Relaxed structures from a DFT study of interstitial B at the 90° Shockley partial in Si (Fd-3m)

They can include metastable forms and reference structures, such as a clean host or a free molecule. Learned potentials proposed many of the starting structures, and made any amorphous part.

The defect in the dipole's cell (BSi576, charge -1), relaxed in r2SCAN:
577
Lattice="18.8602 -18.9094 0.0129 21.0645 18.9094 -0.0214 0 0 15.3992" pbc="T T T"
Si 19.648 -16.155 0.017
Si 21.835 -15.357 0.018
Si 15.089 -12.983 0.008
Si 21.739 -13.002 0.011
Si 17.307 -12.196 0.012
Si 23.921 -12.179 0.009
Si 10.555 -9.868 0.01
Si 17.268 -9.832 0.009
Si 23.884 -9.843 0.005
Si 19.49 -9.051 0.009
Si 19.515 -6.69 0.01
Si 28.298 -6.023 0.001
Si 8.256 -5.892 0.007
Si 15.068 -5.892 0.004
Si 21.739 -5.902 0.007
Si 28.328 -3.716 0.009
Si 15.164 -3.526 0.004
Si 21.84 -3.542 0.008
Si 3.677 -2.766 0.018
Si 17.436 -2.75 0.006
Si 24.063 -2.741 0.003
Si 17.737 -0.4 0.016
Si 24.504 -0.409 0.036
Si 36.648 -0.395 0
Si 26.938 0.219 0.037
Si 1.095 0.393 0.033
Si 19.978 0.398 0.007
Si 27.106 2.607 0.021
Si 20.269 2.748 0.011
Si 34.042 2.748 -0.005
Si 7.347 2.786 0
Si 13.748 2.897 0.016
Si 29.424 3.347 0.039
Si 22.527 3.53 0.017
Si 15.955 3.617 0.008
Si 36.251 3.562 -0.009
Si 29.403 5.763 0.015
Si 22.627 5.89 0.008
Si 16.014 5.954 0.004
Si 31.631 6.644 -0.005
Si 18.226 6.72 0.002
Si 24.878 6.651 0.015
Si 24.898 9.023 0.004
Si 18.242 9.068 -0.001
Si 13.841 9.844 0
Si 27.134 9.807 0.012
Si 20.453 9.852 -0.004
Si 13.805 12.179 0.007
Si 20.413 12.209 -0.008
Si 27.103 12.186 -0.002
Si 15.991 12.989 -0.012
Si 22.626 12.989 -0.007
Si 22.531 15.348 -0.009
Si 18.076 16.152 -0.014
Si 3.357 -0.405 0.082
Si 7.633 0.422 0.07
Si 13.345 0.616 0.264
Si 11.135 0.617 1.257
Si 11.716 -3.428 1.805
Si 10.583 2.869 1.76
Si 16.336 -16.137 1.939
Si 18.536 -15.346 1.944
Si 18.429 -12.99 1.937
Si 25.03 -12.964 1.921
Si 13.946 -12.21 1.936
Si 20.633 -12.207 1.935
Si 20.589 -9.854 1.932
Si 13.916 -9.833 1.927
Si 27.186 -9.82 1.902
Si 9.433 -9.053 1.937
Si 22.793 -9.065 1.932
Si 29.406 -9.094 1.921
Si 16.149 -9.043 1.938
Si 29.389 -6.776 1.924
Si 16.171 -6.673 1.94
Si 22.805 -6.722 1.932
Si 9.433 -6.647 1.927
Si 25.011 -5.958 1.92
Si 18.414 -5.898 1.937
Si 31.563 -5.944 1.941
Si 11.683 -5.828 1.867
Si 25.052 -3.623 1.917
Si 31.517 -3.606 1.911
Si 4.832 -3.545 1.946
Si 18.513 -3.536 1.943
Si 27.256 -2.936 1.929
Si 33.67 -2.769 1.919
Si 14.051 -2.7 1.908
Si 20.761 -2.75 1.934
Si 21.026 -0.397 1.938
Si 33.316 -0.425 1.899
Si 31.028 0.207 1.882
Si 23.29 0.375 1.896
Si 37.719 0.411 1.915
Si 23.637 2.719 1.931
Si 4.084 2.755 1.933
Si 16.97 2.762 1.935
Si 25.949 3.442 1.922
Si 19.198 3.55 1.935
Si 32.851 3.497 1.924
Si 6.234 3.603 1.904
Si 12.716 3.733 1.919
Si 26.007 5.825 1.925
Si 19.299 5.906 1.927
Si 32.786 5.871 1.919
Si 12.738 6.041 1.925
Si 28.275 6.58 1.941
Si 21.527 6.693 1.927
Si 8.347 6.767 1.86
Si 14.947 6.76 1.927
Si 28.278 8.992 1.929
Si 14.942 9.093 1.928
Si 21.555 9.054 1.922
Si 23.784 9.833 1.923
Si 17.144 9.866 1.919
Si 17.099 12.212 1.912
Si 23.753 12.2 1.92
Si 19.296 12.999 1.914
Si 25.978 12.996 1.922
Si 19.196 15.351 1.906
Si 21.388 16.142 1.911
Si 21.087 18.503 1.922
Si 7.055 -2.713 1.955
Si 14.526 -0.372 2.008
Si 4.486 0.408 2.002
Si 16.742 0.406 1.962
Si 30.651 2.572 1.952
Si 27.851 -0.686 2.097
Si 6.798 -0.345 2.107
B 29.711 -0.706 3.066
Si 11.235 -0.343 3.463
Si 30.329 -2.69 3.727
Si 9.475 3.684 3.695
Si 26.086 -9.074 3.836
Si 12.778 -9.033 3.844
Si 26.079 -6.748 3.847
Si 12.788 -6.634 3.824
Si 28.28 -3.754 3.843
Si 34.778 -3.565 3.833
Si 10.656 -2.651 3.753
Si 24.294 -0.425 3.834
Si 36.672 -0.392 3.841
Si 26.54 0.277 3.801
Si 1.107 0.401 3.849
Si 34.429 0.41 3.777
Si 13.69 2.785 3.825
Si 34.048 2.756 3.842
Si 22.531 3.532 3.846
Si 36.26 3.562 3.848
Si 15.993 5.918 3.848
Si 22.635 5.896 3.847
Si 9.456 6.009 3.761
Si 31.621 6.626 3.846
Si 18.209 6.697 3.848
Si 24.888 6.661 3.839
Si 11.649 6.776 3.847
Si 18.231 9.05 3.839
Si 24.915 9.039 3.841
Si 11.639 9.096 3.849
Si 20.443 9.84 3.845
Si 27.156 9.837 3.841
Si 13.804 12.209 3.85
Si 20.405 12.197 3.837
Si 27.147 12.234 3.839
Si 15.997 12.996 3.835
Si 22.616 12.979 3.841
Si 22.514 15.338 3.836
Si 18.093 16.155 3.831
Si 19.657 -16.148 3.87
Si 21.842 -15.347 3.87
Si 15.094 -12.987 3.861
Si 21.74 -12.996 3.862
Si 17.311 -12.2 3.864
Si 23.931 -12.2 3.856
Si 10.548 -9.879 3.86
Si 23.888 -9.858 3.854
Si 17.271 -9.839 3.86
Si 19.492 -9.057 3.859
Si 19.514 -6.698 3.858
Si 28.298 -6.054 3.859
Si 15.049 -5.869 3.863
Si 21.735 -5.91 3.857
Si 8.32 -5.813 3.86
Si 21.829 -3.555 3.859
Si 15.12 -3.492 3.87
Si 8.308 -3.397 3.852
Si 3.652 -2.774 3.861
Si 24.053 -2.777 3.852
Si 17.41 -2.74 3.869
Si 3.339 -0.411 3.869
Si 17.704 -0.389 3.929
Si 13.432 0.427 3.901
Si 19.968 0.399 3.884
Si 27.033 2.612 3.862
Si 20.274 2.749 3.858
Si 7.303 2.889 3.856
Si 29.409 3.279 3.881
Si 15.905 3.563 3.854
Si 29.394 5.725 3.869
Si 13.84 9.87 3.85
Si 7.711 0.599 4.122
Si 29.622 -0.373 4.953
Si 9.913 0.607 5.126
Si 10.453 2.851 5.627
Si 31.473 -3.495 5.702
Si 11.705 -3.437 5.739
Si 33.672 -2.773 5.745
Si 33.468 -0.413 5.719
Si 8.363 6.751 5.711
Si 17.103 12.183 5.747
Si 16.332 -16.144 5.798
Si 18.534 -15.351 5.799
Si 18.429 -12.993 5.793
Si 25.031 -12.947 5.794
Si 13.95 -12.205 5.784
Si 20.634 -12.207 5.79
Si 20.589 -9.853 5.787
Si 13.916 -9.83 5.77
Si 27.197 -9.825 5.755
Si 9.429 -9.057 5.783
Si 22.795 -9.065 5.78
Si 29.405 -9.062 5.786
Si 16.15 -9.047 5.782
Si 9.43 -6.655 5.782
Si 16.174 -6.68 5.779
Si 22.804 -6.72 5.784
Si 29.394 -6.74 5.793
Si 25.012 -5.955 5.777
Si 18.416 -5.905 5.782
Si 31.55 -5.866 5.752
Si 11.676 -5.835 5.761
Si 4.816 -3.563 5.775
Si 25.06 -3.623 5.787
Si 18.517 -3.546 5.783
Si 27.274 -2.93 5.779
Si 20.763 -2.754 5.785
Si 7.024 -2.716 5.768
Si 14.011 -2.695 5.819
Si 27.461 -0.608 5.752
Si 21.043 -0.402 5.793
Si 4.326 0.402 5.821
Si 23.279 0.392 5.773
Si 37.764 0.411 5.754
Si 23.611 2.738 5.776
Si 4.09 2.768 5.782
Si 16.956 2.757 5.783
Si 19.193 3.543 5.779
Si 25.902 3.484 5.758
Si 32.881 3.514 5.786
Si 6.245 3.627 5.8
Si 12.666 3.586 5.752
Si 12.709 5.932 5.755
Si 19.297 5.903 5.773
Si 25.988 5.857 5.767
Si 32.791 5.884 5.774
Si 28.252 6.611 5.763
Si 14.915 6.717 5.768
Si 21.529 6.684 5.772
Si 21.554 9.045 5.767
Si 28.267 9.01 5.763
Si 14.927 9.062 5.765
Si 17.137 9.837 5.76
Si 23.784 9.82 5.766
Si 23.748 12.187 5.762
Si 19.298 12.989 5.761
Si 25.971 12.98 5.761
Si 19.206 15.345 5.753
Si 21.4 16.141 5.765
Si 21.146 18.51 5.771
Si 6.533 -0.379 5.88
Si 14.261 -0.333 5.95
Si 16.581 0.414 5.853
Si 30.651 2.67 5.875
Si 31.316 0.389 6.27
Si 9.816 -0.375 7.311
Si 10.403 -2.685 7.596
Si 34.515 0.365 7.647
Si 9.471 3.675 7.585
Si 9.448 5.998 7.637
Si 19.664 -16.15 7.723
Si 21.847 -15.349 7.721
Si 15.08 -12.995 7.714
Si 21.75 -12.992 7.714
Si 17.3 -12.202 7.716
Si 23.933 -12.162 7.711
Si 10.547 -9.871 7.713
Si 17.263 -9.838 7.712
Si 23.901 -9.821 7.707
Si 12.783 -9.055 7.696
Si 19.486 -9.054 7.711
Si 26.108 -9.039 7.682
Si 12.81 -6.669 7.674
Si 19.509 -6.694 7.713
Si 26.121 -6.7 7.699
Si 8.255 -5.891 7.705
Si 15.064 -5.895 7.705
Si 21.734 -5.907 7.71
Si 28.335 -5.934 7.715
Si 28.38 -3.589 7.732
Si 34.781 -3.619 7.653
Si 8.18 -3.517 7.696
Si 15.161 -3.528 7.706
Si 21.828 -3.549 7.716
Si 3.679 -2.769 7.717
Si 17.433 -2.752 7.709
Si 24.057 -2.763 7.711
Si 17.737 -0.401 7.719
Si 24.325 -0.409 7.699
Si 36.733 -0.405 7.677
Si 1.124 0.398 7.746
Si 19.979 0.399 7.711
Si 26.583 0.353 7.688
Si 20.267 2.749 7.708
Si 26.996 2.692 7.689
Si 34.029 2.706 7.718
Si 7.348 2.786 7.7
Si 13.751 2.895 7.713
Si 29.322 3.422 7.72
Si 22.523 3.533 7.707
Si 15.958 3.617 7.704
Si 36.239 3.55 7.707
Si 29.359 5.817 7.701
Si 22.625 5.892 7.702
Si 16.016 5.955 7.695
Si 31.609 6.636 7.696
Si 11.652 6.742 7.675
Si 18.229 6.72 7.698
Si 24.876 6.652 7.701
Si 24.896 9.023 7.696
Si 11.644 9.064 7.678
Si 18.243 9.068 7.691
Si 20.456 9.847 7.693
Si 27.133 9.803 7.694
Si 13.834 9.873 7.675
Si 13.793 12.22 7.666
Si 20.416 12.202 7.688
Si 27.102 12.184 7.689
Si 16.005 12.958 7.665
Si 22.63 12.983 7.691
Si 22.533 15.342 7.689
Si 18.088 16.138 7.671
Si 30.592 -2.821 7.774
Si 3.375 -0.406 7.788
Si 7.631 0.422 7.772
Si 13.35 0.614 7.964
Si 31.17 -0.61 8.391
Si 11.138 0.616 8.955
Si 33.352 -0.605 9.423
Si 11.715 -3.425 9.505
Si 10.585 2.867 9.458
Si 16.342 -16.146 9.64
Si 18.54 -15.346 9.643
Si 18.433 -12.989 9.637
Si 25.031 -12.964 9.621
Si 13.901 -12.257 9.635
Si 20.638 -12.199 9.635
Si 13.893 -9.864 9.627
Si 20.599 -9.843 9.632
Si 27.186 -9.824 9.602
Si 16.132 -9.063 9.638
Si 29.403 -9.1 9.615
Si 9.429 -9.045 9.637
Si 22.805 -9.044 9.633
Si 29.393 -6.782 9.62
Si 16.161 -6.686 9.641
Si 22.826 -6.694 9.632
Si 9.431 -6.641 9.626
Si 18.405 -5.906 9.639
Si 25.039 -5.913 9.624
Si 11.682 -5.824 9.567
Si 4.831 -3.551 9.646
Si 25.119 -3.562 9.632
Si 18.507 -3.542 9.646
Si 33.746 -2.902 9.614
Si 20.755 -2.752 9.643
Si 14.052 -2.698 9.609
Si 27.54 -0.437 9.636
Si 23.279 0.391 9.644
Si 37.734 0.403 9.619
Si 23.616 2.737 9.636
Si 4.089 2.754 9.635
Si 16.974 2.765 9.634
Si 32.737 3.379 9.625
Si 25.912 3.483 9.647
Si 6.237 3.603 9.605
Si 19.205 3.551 9.639
Si 12.72 3.73 9.617
Si 32.725 5.795 9.617
Si 19.302 5.909 9.628
Si 25.989 5.857 9.633
Si 12.742 6.036 9.62
Si 28.25 6.626 9.643
Si 21.533 6.689 9.631
Si 8.347 6.764 9.559
Si 14.948 6.763 9.613
Si 28.266 9.021 9.626
Si 14.941 9.098 9.605
Si 21.556 9.05 9.624
Si 23.787 9.824 9.625
Si 17.147 9.86 9.615
Si 17.103 12.202 9.609
Si 23.753 12.193 9.621
Si 19.3 12.99 9.611
Si 25.979 12.988 9.621
Si 19.195 15.34 9.602
Si 21.387 16.136 9.608
Si 21.099 18.498 9.625
Si 31.588 -6.022 9.662
Si 31.576 -3.709 9.686
Si 27.335 -2.796 9.653
Si 7.053 -2.715 9.655
Si 14.532 -0.37 9.711
Si 21.018 -0.397 9.652
Si 4.489 0.406 9.712
Si 16.749 0.409 9.668
Si 30.374 2.655 9.697
Si 6.799 -0.347 9.811
Si 29.737 0.364 9.885
Si 11.235 -0.342 11.162
Si 34.309 0.342 11.416
Si 9.476 3.678 11.393
Si 26.086 -9.072 11.534
Si 12.776 -9.031 11.543
Si 26.083 -6.744 11.546
Si 12.789 -6.631 11.522
Si 28.296 -6.041 11.539
Si 10.655 -2.65 11.452
Si 36.599 -0.41 11.49
Si 34.006 2.706 11.521
Si 13.692 2.786 11.525
Si 36.226 3.534 11.528
Si 15.992 5.925 11.543
Si 9.456 6.002 11.459
Si 31.612 6.635 11.547
Si 11.648 6.766 11.541
Si 11.641 9.082 11.541
Si 18.229 9.054 11.545
Si 20.443 9.839 11.547
Si 20.402 12.196 11.542
Si 27.145 12.234 11.545
Si 16.01 12.963 11.549
Si 22.614 12.976 11.542
Si 22.508 15.334 11.538
Si 18.098 16.146 11.531
Si 19.658 -16.152 11.568
Si 21.842 -15.348 11.568
Si 15.075 -13.009 11.553
Si 21.741 -12.997 11.56
Si 17.297 -12.212 11.558
Si 23.931 -12.199 11.554
Si 10.549 -9.872 11.556
Si 23.889 -9.856 11.553
Si 17.265 -9.847 11.556
Si 19.489 -9.059 11.556
Si 19.517 -6.698 11.556
Si 15.049 -5.868 11.563
Si 21.739 -5.903 11.556
Si 8.318 -5.812 11.561
Si 28.319 -3.733 11.552
Si 34.802 -3.607 11.574
Si 15.12 -3.49 11.57
Si 21.842 -3.547 11.559
Si 8.307 -3.396 11.552
Si 30.463 -2.881 11.595
Si 3.648 -2.779 11.561
Si 24.069 -2.755 11.559
Si 17.41 -2.737 11.571
Si 3.331 -0.416 11.576
Si 17.714 -0.387 11.636
Si 24.326 -0.403 11.581
Si 26.573 0.324 11.617
Si 1.094 0.395 11.561
Si 13.432 0.428 11.601
Si 19.985 0.399 11.608
Si 26.997 2.669 11.596
Si 20.279 2.75 11.567
Si 7.304 2.885 11.555
Si 29.321 3.439 11.642
Si 22.538 3.53 11.573
Si 15.906 3.568 11.551
Si 29.358 5.825 11.593
Si 22.636 5.894 11.559
Si 18.21 6.701 11.55
Si 24.89 6.658 11.567
Si 24.914 9.037 11.553
Si 13.854 9.822 11.55
Si 27.154 9.839 11.554
Si 13.831 12.142 11.564
Si 7.713 0.595 11.825
Si 29.916 -0.624 11.989
Si 9.914 0.606 12.827
Si 10.454 2.85 13.327
Si 11.705 -3.436 13.438
Si 27.853 -0.617 13.387
Si 33.427 -0.427 13.426
Si 37.672 0.393 13.444
Si 8.359 6.739 13.407
Si 16.315 -16.151 13.48
Si 18.521 -15.358 13.488
Si 18.423 -12.998 13.486
Si 25.026 -12.954 13.492
Si 13.952 -12.2 13.476
Si 20.629 -12.209 13.485
Si 20.59 -9.852 13.483
Si 13.92 -9.826 13.465
Si 27.191 -9.84 13.45
Si 9.43 -9.054 13.485
Si 22.796 -9.06 13.476
Si 29.399 -9.083 13.473
Si 16.154 -9.044 13.478
Si 29.386 -6.768 13.475
Si 9.431 -6.653 13.482
Si 16.179 -6.677 13.476
Si 22.813 -6.711 13.48
Si 31.581 -5.991 13.486
Si 18.421 -5.901 13.48
Si 25.021 -5.933 13.471
Si 11.677 -5.833 13.46
Si 31.529 -3.671 13.5
Si 4.814 -3.564 13.477
Si 25.092 -3.59 13.484
Si 18.524 -3.542 13.48
Si 27.312 -2.895 13.476
Si 33.665 -2.788 13.466
Si 7.023 -2.718 13.468
Si 14.011 -2.692 13.519
Si 20.771 -2.748 13.484
Si 21.086 -0.4 13.514
Si 4.324 0.399 13.521
Si 23.342 0.378 13.542
Si 31.251 0.385 13.526
Si 23.631 2.727 13.503
Si 30.656 2.681 13.498
Si 4.086 2.764 13.481
Si 16.955 2.762 13.484
Si 19.193 3.545 13.484
Si 25.923 3.463 13.533
Si 32.872 3.522 13.464
Si 6.242 3.621 13.498
Si 12.665 3.587 13.452
Si 25.997 5.843 13.501
Si 12.708 5.932 13.456
Si 19.296 5.905 13.477
Si 32.798 5.89 13.464
Si 28.25 6.629 13.516
Si 14.918 6.707 13.474
Si 21.528 6.686 13.479
Si 14.932 9.047 13.479
Si 21.552 9.047 13.472
Si 28.265 9.021 13.487
Si 17.136 9.838 13.474
Si 23.782 9.822 13.475
Si 17.101 12.185 13.475
Si 23.746 12.188 13.466
Si 19.294 12.995 13.467
Si 25.969 12.98 13.467
Si 19.199 15.353 13.465
Si 21.393 16.142 13.467
Si 21.086 18.506 13.464
Si 6.531 -0.381 13.581
Si 14.26 -0.33 13.649
Si 16.579 0.418 13.553
Si 9.817 -0.376 15.011
Si 10.403 -2.686 15.296
Si 30.085 -0.493 15.288
Si 9.47 3.675 15.285
Si 9.445 5.997 15.337
Si 26.087 -9.071 15.376
Si 12.79 -9.049 15.393
Si 12.813 -6.665 15.371
Si 26.086 -6.744 15.39
Si 34.761 -3.571 15.393
Si 8.181 -3.518 15.396
Si 30.462 -2.816 15.384
Si 34.409 0.393 15.383
Si 11.649 6.743 15.376
Si 11.64 9.066 15.379
